Relaxed structures from a DFT study of Ti on Ga's site in InGaAs2 (P-4m2)

They can include metastable forms and reference structures, such as a clean host or a free molecule. Learned potentials proposed many of the starting structures, and made any amorphous part.

A periodic cell (As128Ga63In64Ti, net moment 1 μB), relaxed in DD-r2SCAN (8% exact exchange):
256
Lattice="-16.578 0 11.8196 16.578 0 11.8196 0 16.578 -11.8196" pbc="T T T"
As -0.002 14.495 -10.224
As 2.072 16.504 -7.519
As -2.083 16.576 -7.505
In 0 8.283 -5.906
In -0.003 12.425 -5.912
In -4.151 16.575 -5.908
In -0.002 16.566 -5.918
In 4.146 16.565 -5.918
As 0.001 6.213 -4.307
As -4.146 10.361 -4.316
As -0.002 10.357 -4.314
As 4.145 10.357 -4.314
As -8.29 14.505 -4.314
As -4.148 14.503 -4.316
As -0.004 14.499 -4.318
As 4.148 14.499 -4.318
As 8.291 14.503 -4.316
Ga -2.074 6.219 -2.952
Ga -6.217 10.361 -2.955
Ga -2.075 10.361 -2.956
Ga 2.072 10.36 -2.955
Ga 6.218 10.361 -2.956
Ga -10.36 14.503 -2.952
Ga -6.217 14.504 -2.954
Ga -2.075 14.504 -2.957
Ga 2.072 14.506 -2.961
Ga 6.219 14.504 -2.957
Ga 10.361 14.504 -2.954
Ga 2.072 6.212 -2.942
As -2.076 8.292 -1.594
As 2.072 8.29 -1.591
As -6.217 12.432 -1.593
As -2.074 12.434 -1.596
As 2.072 12.435 -1.598
As 6.217 12.434 -1.596
As -10.355 16.574 -1.591
In -0.013 -0.002 0.008
In -4.153 4.147 0.002
In -0.013 4.146 0.008
In 4.156 4.146 0.008
In -8.29 8.288 0
In -4.146 8.291 0.002
In -0.004 8.295 -0.001
In 4.147 8.295 -0.001
In 8.29 8.291 0.002
In -8.288 12.432 0.002
In -4.144 12.434 0
In -0.001 12.439 -0.003
In 4.144 12.438 -0.003
In 8.288 12.434 0.001
In 12.432 12.432 0.002
In -8.281 16.576 0.002
In 12.425 16.576 0.002
As -4.192 2.072 1.592
As -0.074 2.072 1.61
As 4.217 2.072 1.61
As -8.294 6.215 1.593
As -4.149 6.219 1.596
As -0.003 6.227 1.596
As 4.146 6.227 1.596
As 8.293 6.219 1.596
As -12.434 10.354 1.592
As -8.29 10.36 1.595
As -4.145 10.363 1.596
As -0.001 10.369 1.592
As 4.144 10.369 1.592
As 8.288 10.363 1.596
As 12.433 10.36 1.596
As -12.432 14.495 1.596
As -8.285 14.504 1.596
As -4.141 14.508 1.593
As 0.001 14.51 1.592
As 4.143 14.51 1.592
As 8.284 14.508 1.593
As 12.429 14.504 1.596
Ga -2.135 2.072 2.949
Ti 2.072 2.072 2.955
Ga -6.222 6.215 2.955
Ga -2.076 6.22 2.955
Ga 6.22 6.22 2.955
Ga 2.072 6.279 2.961
Ga -10.363 10.356 2.955
Ga -6.217 10.361 2.955
Ga -2.071 10.366 2.955
Ga 2.072 10.391 2.952
Ga 6.215 10.366 2.955
Ga 10.361 10.361 2.955
Ga -14.506 14.444 2.961
Ga -10.358 14.502 2.955
Ga -6.212 14.507 2.955
Ga -2.07 14.509 2.955
Ga 2.072 14.518 2.954
Ga 6.213 14.509 2.955
Ga 10.356 14.507 2.955
Ga 14.502 14.502 2.955
As -6.225 4.145 4.318
As -2.083 4.147 4.314
As 6.227 4.146 4.314
As 2.071 4.218 4.3
As -10.364 8.285 4.317
As -6.219 8.289 4.315
As -2.075 8.293 4.314
As 2.072 8.336 4.318
As 6.218 8.293 4.314
As 10.362 8.289 4.315
As -14.506 12.387 4.318
As -10.36 12.429 4.314
As -6.216 12.434 4.315
As -2.071 12.438 4.317
As 6.214 12.438 4.317
As 10.359 12.434 4.315
As 14.503 12.429 4.314
As 2.072 12.453 4.319
As -10.351 16.576 4.314
In -8.294 0 5.914
In -12.435 4.143 5.916
In -8.295 4.145 5.914
In -4.151 4.148 5.911
In 8.294 4.148 5.911
In 12.438 4.145 5.914
In -0.002 4.157 5.902
In 4.146 4.157 5.902
In -12.434 8.283 5.914
In -8.29 8.288 5.91
In -4.146 8.29 5.908
In -0.003 8.297 5.908
In 4.146 8.297 5.908
In 8.29 8.29 5.908
In 12.434 8.289 5.91
In -12.432 12.425 5.908
In -8.288 12.432 5.908
In -4.144 12.434 5.91
In 0 12.44 5.914
In 4.144 12.44 5.914
In 8.288 12.434 5.91
In 12.431 12.432 5.908
In -8.284 16.575 5.911
As -12.435 2.072 7.513
As -8.291 2.072 7.508
As -4.146 2.072 7.501
As 0.005 2.072 7.485
As 4.139 2.072 7.485
As 8.29 2.072 7.501
As 12.435 2.072 7.508
As -12.436 6.213 7.512
As -8.29 6.218 7.506
As -4.148 6.22 7.504
As -0.004 6.224 7.501
As 4.147 6.224 7.501
As 8.291 6.22 7.504
As 12.434 6.218 7.506
As -8.288 10.361 7.503
As -4.146 10.362 7.503
As -0.002 10.366 7.506
As 4.145 10.366 7.506
As 8.29 10.362 7.503
As -4.144 14.505 7.506
As 0.001 14.509 7.512
As 4.142 14.509 7.512
Ga -14.506 2.072 8.877
Ga -10.362 2.072 8.871
Ga -6.216 2.072 8.865
Ga -2.068 2.072 8.852
Ga 2.072 2.072 8.853
Ga 6.211 2.072 8.852
Ga 10.359 2.072 8.865
Ga 14.505 2.072 8.871
Ga -10.36 6.219 8.867
Ga -6.217 6.219 8.866
Ga -2.075 6.218 8.863
Ga 2.072 6.217 8.858
Ga 6.219 6.218 8.862
Ga 10.361 6.219 8.866
Ga -6.217 10.361 8.865
Ga -2.075 10.361 8.864
Ga 2.072 10.363 8.865
Ga 6.218 10.361 8.864
Ga -2.074 14.503 8.867
Ga 2.072 14.511 8.877
As -6.213 -0.001 10.224
As -2.069 0.002 10.218
As 2.072 0.001 10.217
As 6.213 0.002 10.218
As 10.356 -0.001 10.224
As -14.506 4.139 10.245
As -10.355 4.148 10.228
As -6.213 4.146 10.224
As -2.069 4.143 10.218
As 2.072 4.143 10.217
As 6.213 4.143 10.218
As 10.356 4.146 10.224
As 14.498 4.148 10.228
As -10.359 8.292 10.226
As -6.217 8.29 10.227
As -2.074 8.288 10.224
As 2.072 8.287 10.222
As 6.217 8.288 10.224
As 10.36 8.29 10.227
As -6.218 12.432 10.227
As -2.076 12.431 10.226
As 2.072 12.432 10.229
As 6.219 12.431 10.226
As -2.08 16.575 10.228
In -12.421 -0.002 11.828
In -4.139 0 11.816
In 0.001 0.001 11.814
In 4.142 0.001 11.814
In 8.282 0 11.816
In -8.281 4.147 11.822
In -4.139 4.144 11.816
In 0.001 4.143 11.814
In 4.142 4.143 11.814
In 8.282 4.144 11.816
In -4.145 8.288 11.82
In -0.001 8.284 11.816
In 4.144 8.284 11.816
In -0.004 12.428 11.819
In 4.147 12.428 11.819
As -8.243 2.072 13.412
As -4.126 2.072 13.411
As 0.005 2.072 13.41
As 4.138 2.072 13.41
As 8.269 2.072 13.411
As -4.141 6.215 13.413
As 0.001 6.212 13.412
As 4.143 6.212 13.412
As -0.001 10.353 13.412
Ga -10.3 2.072 14.769
Ga -6.187 2.072 14.778
Ga -2.061 2.072 14.775
Ga 2.072 2.072 14.775
Ga 6.204 2.072 14.775
Ga 10.331 2.072 14.778
Ga -6.212 6.215 14.775
Ga -2.07 6.214 14.775
Ga 2.072 6.205 14.774
Ga 6.213 6.214 14.775
Ga 2.072 10.331 14.771
Ga -2.071 10.356 14.775
As -6.209 0 16.137
As -2.068 0.001 16.138
As 2.072 0.006 16.139
As 6.212 0.001 16.138
As 10.353 0 16.137
As -6.21 4.145 16.137
As -2.068 4.143 16.138
As 2.072 4.139 16.139
As 6.212 4.143 16.138
As -2.071 8.285 16.137
As 2.072 8.27 16.138
In -4.14 0 17.733
In 0.001 0.002 17.736
In 4.143 0.002 17.736
In 0.001 4.143 17.736
As 0.001 2.072 19.333
As 2.072 0.005 22.064

A periodic cell (As128Ga63In64Ti, charge +1), relaxed in r2SCAN:
256
Lattice="-16.6121 0 11.8449 16.6121 0 11.8449 0 16.6121 -11.8449" pbc="T T T"
As -0.007 14.527 -10.245
As 2.076 16.592 -7.55
As -2.085 16.605 -7.522
In -0.001 8.304 -5.922
In -0.006 12.452 -5.925
In -4.164 16.61 -5.915
In 8.316 16.61 -5.915
As 0.001 6.228 -4.322
As -4.154 10.381 -4.323
As -0.001 10.38 -4.323
As 4.153 10.38 -4.323
As -8.31 14.537 -4.32
As -4.157 14.532 -4.323
As 0.002 14.53 -4.328
As 4.15 14.53 -4.328
As 8.309 14.532 -4.323
Ga -2.073 6.234 -2.959
Ga 2.076 6.235 -2.962
Ga -6.23 10.382 -2.961
Ga -2.078 10.386 -2.963
Ga 2.076 10.386 -2.964
Ga 6.23 10.386 -2.963
Ga -6.233 14.534 -2.959
Ga -2.081 14.539 -2.963
Ga 2.076 14.539 -2.961
Ga 6.233 14.539 -2.963
Ga 10.385 14.534 -2.959
As -2.08 8.309 -1.598
As 2.076 8.309 -1.599
As -6.229 12.458 -1.599
As -2.076 12.463 -1.602
As 2.076 12.462 -1.601
As 6.228 12.463 -1.602
In -4.16 4.159 0.003
In -0.001 4.171 -0.007
In 4.153 4.171 -0.007
In -4.156 8.31 0
In -0.002 8.317 -0.006
In 4.154 8.317 -0.006
In 8.308 8.31 0
In -8.304 12.455 0
In -4.152 12.461 -0.002
In -0.001 12.464 -0.003
In 4.153 12.464 -0.003
In 8.304 12.461 -0.002
In 12.456 12.455 0
In -12.459 16.594 -0.007
In -8.3 16.606 0.003
In 12.452 16.606 0.003
As -4.177 2.076 1.595
As -0.021 2.076 1.628
As 4.173 2.076 1.628
As -8.309 6.229 1.598
As -4.159 6.233 1.599
As -0.007 6.238 1.6
As 4.16 6.238 1.6
As 8.311 6.233 1.599
As -12.458 10.378 1.597
As -8.306 10.38 1.598
As -4.154 10.385 1.598
As -0.002 10.387 1.597
As 4.154 10.387 1.597
As 8.306 10.385 1.598
As 12.458 10.38 1.598
As -12.453 14.527 1.6
As -8.301 14.532 1.599
As -4.151 14.536 1.598
As 0 14.537 1.599
As 4.152 14.537 1.599
As 8.303 14.536 1.598
As 12.453 14.531 1.599
Ga 2.076 6.286 2.942
Ga -14.536 14.479 2.942
Ga -2.134 2.076 2.981
Ti 2.076 2.077 2.961
Ga -10.384 6.228 2.962
Ga -6.236 6.231 2.963
Ga -2.088 6.24 2.962
Ga 6.24 6.24 2.961
Ga 10.388 6.231 2.963
Ga -10.381 10.377 2.96
Ga -6.23 10.383 2.962
Ga -2.079 10.388 2.96
Ga 2.076 10.399 2.954
Ga 6.231 10.388 2.96
Ga 10.382 10.382 2.962
Ga -10.372 14.525 2.962
Ga -6.224 14.534 2.963
Ga -2.076 14.537 2.962
Ga 2.076 14.54 2.96
Ga 6.228 14.537 2.962
Ga 10.377 14.534 2.963
Ga 14.525 14.525 2.962
As -6.235 4.154 4.326
As -2.085 4.16 4.323
As 2.076 4.173 4.295
As 6.238 4.16 4.323
As -10.383 8.303 4.325
As -6.233 8.306 4.325
As -2.081 8.312 4.324
As 2.076 8.329 4.328
As 6.233 8.311 4.324
As 10.385 8.306 4.325
As -14.536 12.436 4.328
As -10.379 12.454 4.324
As -6.227 12.459 4.325
As -2.077 12.462 4.325
As 2.076 12.466 4.325
As 6.229 12.462 4.325
As 10.379 12.459 4.325
As 14.531 12.453 4.324
As -10.375 16.605 4.323
In -8.312 0 5.926
In -0.018 -0.001 5.93
In 4.17 -0.001 5.93
In -12.46 4.153 5.922
In -8.312 4.153 5.926
In -4.164 4.155 5.929
In -0.018 4.154 5.93
In 4.17 4.154 5.93
In 8.317 4.155 5.929
In 12.464 4.153 5.926
In -12.459 8.304 5.922
In -8.309 8.305 5.925
In -4.158 8.309 5.923
In -0.006 8.313 5.92
In 4.158 8.313 5.92
In 8.31 8.309 5.923
In 12.461 8.305 5.925
In -12.454 12.452 5.92
In -8.302 12.456 5.923
In -4.151 12.46 5.925
In -0.001 12.461 5.922
In 4.153 12.461 5.922
In 8.303 12.46 5.925
In 12.454 12.456 5.923
As -12.46 2.076 7.522
As -8.31 2.076 7.524
As -4.157 2.076 7.522
As 0.003 2.076 7.521
As 4.149 2.076 7.521
As 8.309 2.076 7.522
As 12.462 2.076 7.524
As -12.461 6.228 7.523
As -8.31 6.228 7.525
As -4.157 6.233 7.521
As 0.002 6.235 7.517
As 4.15 6.235 7.517
As 8.309 6.233 7.522
As 12.462 6.228 7.525
As -8.306 10.381 7.522
As -4.154 10.384 7.522
As -0.001 10.385 7.521
As 4.153 10.385 7.521
As 8.306 10.384 7.522
As -4.15 14.537 7.525
As 0.001 14.537 7.523
As 4.151 14.537 7.523
Ga -10.386 2.076 8.884
Ga -6.234 2.076 8.887
Ga -2.083 2.076 8.885
Ga 2.076 2.076 8.891
Ga 6.235 2.076 8.885
Ga 10.386 2.076 8.887
Ga 14.538 2.076 8.884
Ga -10.387 6.234 8.886
Ga -6.233 6.231 8.886
Ga -2.081 6.226 8.882
Ga 2.076 6.226 8.884
Ga 6.233 6.226 8.882
Ga 10.385 6.231 8.886
Ga -6.23 10.383 8.884
Ga -2.078 10.379 8.882
Ga 2.076 10.379 8.881
Ga 6.23 10.379 8.882
Ga -2.073 14.531 8.886
Ga 2.076 14.53 8.883
Ga 6.225 14.531 8.886
As -6.228 0 10.246
As -2.075 0.001 10.245
As 2.076 0 10.246
As 6.228 0.001 10.245
As 10.38 -0.001 10.246
As -14.536 4.149 10.247
As -6.228 4.153 10.246
As -2.075 4.152 10.245
As 2.076 4.153 10.246
As 6.228 4.152 10.245
As 10.38 4.153 10.246
As -10.38 8.309 10.246
As -6.229 8.307 10.246
As -2.076 8.302 10.243
As 2.076 8.303 10.243
As 6.228 8.302 10.243
As 10.381 8.307 10.246
As -6.231 12.458 10.246
As -2.08 12.456 10.246
As 2.076 12.456 10.246
As 6.232 12.456 10.246
As -10.378 0.002 10.251
As -10.378 4.151 10.251
As 14.53 4.151 10.251
In -4.152 -0.001 11.845
In -0.001 0.001 11.846
In 4.153 0.001 11.846
In 8.304 -0.001 11.846
In -8.3 4.159 11.848
In -4.152 4.153 11.845
In -0.001 4.152 11.846
In 4.153 4.152 11.846
In 8.304 4.153 11.846
In -4.152 8.304 11.843
In -0.001 8.301 11.842
In 4.153 8.301 11.842
In 8.304 8.304 11.843
In -0.002 12.448 11.839
In 4.154 12.448 11.838
In -0.001 16.594 11.837
As -8.283 2.076 13.44
As -4.147 2.076 13.443
As 0.001 2.076 13.443
As 4.151 2.076 13.443
As 8.299 2.076 13.443
As -4.151 6.229 13.443
As 0 6.228 13.444
As 4.152 6.228 13.444
As -0.002 10.378 13.442
Ga -10.326 2.076 14.826
Ga -6.213 2.076 14.814
Ga -2.073 2.076 14.808
Ga 2.076 2.076 14.806
Ga 6.225 2.076 14.808
Ga 10.365 2.076 14.814
Ga -2.076 6.228 14.806
Ga 2.076 6.225 14.805
Ga -2.079 10.377 14.805
Ga 2.076 10.366 14.798
As -6.225 -0.001 16.171
As -2.076 0 16.169
As 2.076 0.002 16.169
As 6.228 0 16.169
As 10.377 -0.001 16.171
As -6.225 4.154 16.171
As -2.076 4.153 16.169
As 2.076 4.151 16.169
As 6.228 4.153 16.169
As -2.077 8.303 16.169
As 2.076 8.299 16.17
In -4.148 0 17.771
In 0 0 17.767
In 4.152 0 17.767
In 0 4.153 17.767
As 0 2.076 19.366
Ga 2.076 2.076 20.722
As -2.082 0.002 22.096
As 2.076 0.004 22.091

A periodic cell (As128Ga63In64Ti, net moment 1 μB), relaxed in r2SCAN:
256
Lattice="-16.6121 0 11.8449 16.6121 0 11.8449 0 16.6121 -11.8449" pbc="T T T"
As -0.002 14.526 -10.244
As 2.076 16.546 -7.539
In 0 8.3 -5.919
In -0.003 12.451 -5.924
In -4.158 16.609 -5.921
In -0.002 16.6 -5.93
In 4.153 16.601 -5.931
As 0.001 6.226 -4.316
As -4.155 10.382 -4.325
As -0.001 10.379 -4.322
As 4.154 10.378 -4.322
As -8.307 14.535 -4.322
As -4.156 14.533 -4.324
As -0.004 14.529 -4.327
As 4.156 14.529 -4.327
As 8.308 14.533 -4.324
Ga -2.078 6.232 -2.959
Ga -6.23 10.383 -2.961
Ga -2.079 10.383 -2.962
Ga 2.076 10.381 -2.961
Ga 6.231 10.383 -2.962
Ga -10.382 14.533 -2.959
Ga -6.23 14.534 -2.96
Ga -2.08 14.534 -2.963
Ga 2.076 14.536 -2.967
Ga 6.231 14.534 -2.964
Ga 10.382 14.534 -2.96
Ga 2.076 6.225 -2.949
As -2.08 8.309 -1.598
As 2.076 8.307 -1.595
As -6.23 12.458 -1.597
As -2.078 12.46 -1.6
As 2.076 12.461 -1.602
As 6.23 12.46 -1.6
As -10.376 16.609 -1.595
In -0.012 -0.001 0.008
In -4.162 4.155 0.002
In -0.012 4.154 0.009
In 4.164 4.154 0.008
In -8.307 8.305 0
In -4.155 8.307 0.002
In -0.003 8.311 -0.001
In 4.155 8.311 -0.001
In 8.307 8.307 0.002
In -8.305 12.458 0.002
In -4.153 12.46 0
In -0.001 12.464 -0.003
In 4.153 12.464 -0.003
In 8.305 12.46 0
In 12.457 12.458 0.002
In -8.298 16.61 0.002
In 12.45 16.61 0.002
As -4.199 2.077 1.597
As -0.066 2.076 1.617
As 4.219 2.077 1.617
As -8.311 6.228 1.598
As -4.158 6.231 1.6
As -0.002 6.24 1.601
As 4.154 6.24 1.601
As 8.31 6.231 1.6
As -12.459 10.376 1.597
As -8.307 10.381 1.6
As -4.153 10.384 1.6
As -0.001 10.39 1.597
As 4.153 10.39 1.597
As 8.305 10.384 1.6
As 12.459 10.381 1.6
As -12.458 14.526 1.601
As -8.302 14.534 1.6
As -4.149 14.537 1.598
As 0.001 14.54 1.597
As 4.151 14.54 1.597
As 8.302 14.537 1.598
As 12.454 14.534 1.6
Ga -2.136 2.077 2.954
Ti 2.076 2.077 2.961
Ga -6.235 6.228 2.961
Ga -2.08 6.233 2.961
Ga 6.232 6.233 2.961
Ga 2.076 6.289 2.969
Ga -10.385 10.378 2.961
Ga -6.23 10.383 2.961
Ga -2.076 10.387 2.962
Ga 2.076 10.412 2.958
Ga 6.228 10.387 2.961
Ga 10.382 10.383 2.961
Ga -14.536 14.476 2.969
Ga -10.38 14.532 2.961
Ga -6.225 14.537 2.961
Ga -2.074 14.539 2.961
Ga 2.076 14.547 2.961
Ga 6.226 14.539 2.961
Ga 10.377 14.537 2.961
Ga 14.532 14.533 2.961
As -2.087 -0.002 4.322
As -6.237 4.153 4.326
As -2.087 4.155 4.322
As 2.076 4.219 4.306
As 6.239 4.155 4.322
As -10.385 8.302 4.325
As -6.232 8.305 4.323
As -2.079 8.31 4.323
As 6.231 8.31 4.323
As 10.384 8.306 4.323
As 2.076 8.352 4.326
As -14.536 12.414 4.326
As -10.381 12.455 4.323
As -6.228 12.46 4.323
As -2.075 12.463 4.325
As 2.076 12.478 4.327
As 6.227 12.463 4.325
As 10.38 12.46 4.323
As 14.533 12.455 4.323
As -10.373 16.61 4.322
In -8.311 0 5.926
In -12.461 4.151 5.928
In -8.311 4.153 5.926
In -4.158 4.156 5.924
In -0.001 4.165 5.914
In 4.154 4.165 5.914
In 8.31 4.156 5.924
In 12.463 4.153 5.926
In -12.46 8.3 5.926
In -8.307 8.306 5.922
In -4.155 8.307 5.921
In -0.003 8.314 5.92
In 4.155 8.314 5.92
In 8.307 8.307 5.921
In 12.459 8.306 5.922
In -12.457 12.451 5.92
In -8.305 12.458 5.921
In -4.153 12.46 5.922
In 0 12.465 5.926
In 4.152 12.465 5.926
In 8.305 12.46 5.922
In 12.457 12.458 5.921
In -8.302 16.609 5.924
As -12.461 2.077 7.53
As -8.308 2.076 7.525
As -4.154 2.077 7.518
As 0.005 2.077 7.503
As 4.147 2.077 7.503
As 8.306 2.077 7.518
As 12.46 2.077 7.525
As -12.461 6.226 7.529
As -8.307 6.231 7.523
As -4.156 6.232 7.521
As -0.004 6.236 7.518
As 4.156 6.237 7.518
As 8.308 6.232 7.521
As 12.459 6.231 7.523
As -8.305 10.382 7.52
As -4.155 10.383 7.52
As -0.002 10.387 7.523
As 4.153 10.387 7.523
As 8.307 10.383 7.52
As -4.153 14.535 7.523
As 0.001 14.539 7.529
As 4.151 14.539 7.529
Ga -14.536 2.077 8.895
Ga -10.383 2.077 8.89
Ga -6.229 2.076 8.884
Ga -2.072 2.077 8.872
Ga 2.076 2.077 8.872
Ga 6.224 2.077 8.872
Ga 10.381 2.077 8.884
Ga 14.535 2.077 8.89
Ga -10.382 6.232 8.886
Ga -6.23 6.231 8.885
Ga -2.08 6.231 8.881
Ga 2.076 6.23 8.878
Ga 6.231 6.231 8.881
Ga 10.382 6.232 8.885
Ga -6.23 10.383 8.884
Ga -2.079 10.382 8.883
Ga 2.076 10.384 8.884
Ga 6.231 10.382 8.883
Ga -2.078 14.533 8.886
Ga 2.076 14.541 8.896
As -6.226 -0.001 10.245
As -2.074 0.002 10.239
As 2.076 0.001 10.238
As 6.226 0.002 10.239
As 10.378 -0.001 10.245
As -10.376 4.156 10.249
As -6.226 4.154 10.245
As -2.074 4.151 10.239
As 2.076 4.152 10.238
As 6.225 4.151 10.239
As 10.378 4.154 10.245
As 14.528 4.156 10.25
As -10.38 8.309 10.247
As -6.23 8.307 10.247
As -2.078 8.305 10.245
As 2.076 8.305 10.243
As 6.23 8.305 10.245
As 10.382 8.307 10.247
As -6.23 12.458 10.247
As -2.08 12.456 10.247
As 2.076 12.458 10.25
As 6.232 12.456 10.247
As -2.084 16.609 10.249
As -14.536 4.148 10.265
In -4.148 0 11.841
In 0.001 0.001 11.839
In 4.151 0.001 11.839
In 8.3 0 11.841
In -8.298 4.155 11.847
In -4.148 4.153 11.841
In 0.001 4.152 11.839
In 4.151 4.152 11.839
In 8.3 4.153 11.841
In -4.153 8.306 11.845
In -0.001 8.301 11.842
In 4.153 8.301 11.842
In -0.003 12.454 11.844
In 4.155 12.455 11.844
In -12.448 -0.001 11.853
As -8.261 2.077 13.441
As -4.135 2.077 13.441
As 0.005 2.077 13.44
As 4.147 2.077 13.44
As 8.287 2.077 13.441
As -4.15 6.228 13.443
As 0.001 6.225 13.442
As 4.151 6.225 13.442
As -0.001 10.376 13.442
Ga -10.324 2.077 14.799
Ga -6.201 2.077 14.81
Ga -2.066 2.077 14.807
Ga 2.076 2.077 14.806
Ga 6.218 2.076 14.807
Ga 10.353 2.076 14.81
Ga -6.225 6.228 14.806
Ga -2.074 6.227 14.806
Ga 2.076 6.218 14.806
Ga 6.226 6.226 14.806
Ga -2.076 10.378 14.806
Ga 2.076 10.354 14.803
As -6.223 0 16.171
As -2.073 0.001 16.171
As 2.076 0.005 16.173
As 6.225 0.001 16.171
As 10.375 0 16.171
As 2.076 4.148 16.173
As -6.223 4.153 16.171
As -2.073 4.152 16.171
As 6.225 4.152 16.171
As -2.075 8.302 16.17
As 2.076 8.287 16.172
In -4.149 0 17.771
In 0.001 0.002 17.773
In 4.151 0.002 17.773
In 0.001 4.151 17.773
As 0.001 2.077 19.374
As 2.076 0.006 22.11
